Relaxed point defects in Ba2MoO4 (I4/mmm)

Each is one defect in a periodic cell, named by the atoms that it adds and removes. Nearby atoms may have rearranged, and its site needn't be the most stable one. Unless it was free, the lattice is the bulk crystal's, which may come from another functional.

One O vacancy (Ba16Mo8O31, net moment 0.8 μB), relaxed in r2SCAN:
55
Lattice="-5.9647 -2.0392 -6.774 -1.9882 -6.1139 6.7729 -3.9765 4.0784 13.548" pbc="T T T"
Ba -5.968 -2.033 -1.85
Mo -7.948 -8.148 0.002
Mo -7.953 -4.083 0.048
O -5.964 -4.071 0.043
Mo -3.968 -4.074 0.026
O -7.943 -2.038 0.042
O -3.98 -2.034 0.046
Mo -7.95 0.008 0.038
O -5.943 0.004 0.044
O -7.949 -6.115 0.068
Mo -3.967 0.008 0.052
O -1.993 0.004 0.072
Ba -5.887 -6.032 2.024
Ba -2.054 -2.112 2.025
Ba -5.978 -2.024 2.043
O -7.95 -4.084 2.14
O -3.965 0.01 2.125
O -3.971 -4.076 2.151
O -7.949 0.011 2.152
O -5.957 -6.122 4.73
O -5.959 -2.033 4.706
O -1.971 -2.024 4.704
Ba -7.956 -4.073 4.825
Ba -3.977 -4.061 4.838
Ba -7.944 -0.003 4.824
Ba -3.964 0.007 4.825
O -9.936 -4.065 6.808
O -5.964 -4.069 6.811
Mo -9.935 -2.023 6.817
O -7.951 -2.031 6.814
Mo -5.961 -2.031 6.797
O -3.971 -2.031 6.809
O -9.937 0.012 6.846
O -5.957 0.006 6.814
O -7.939 2.046 6.85
Mo -5.963 2.044 6.819
O -3.989 2.044 6.812
Ba -7.967 -4.077 8.804
Ba -4.045 -3.991 8.801
Ba -7.876 -0.07 8.796
Ba -3.956 0.017 8.804
O -9.937 -2.026 8.917
O -5.961 -2.032 8.923
O -5.967 2.047 8.903
O -7.96 -4.07 11.514
O -3.96 -4.085 11.463
O -7.96 0.023 11.469
O -3.973 0.015 11.491
Ba -9.932 -2.017 11.595
Ba -5.952 -2.031 11.612
Ba -5.965 2.034 11.595
O -7.945 -2.03 13.585
O -5.955 0.009 13.584
Ba -5.942 -2.04 15.571
O -5.962 -2.031 18.258
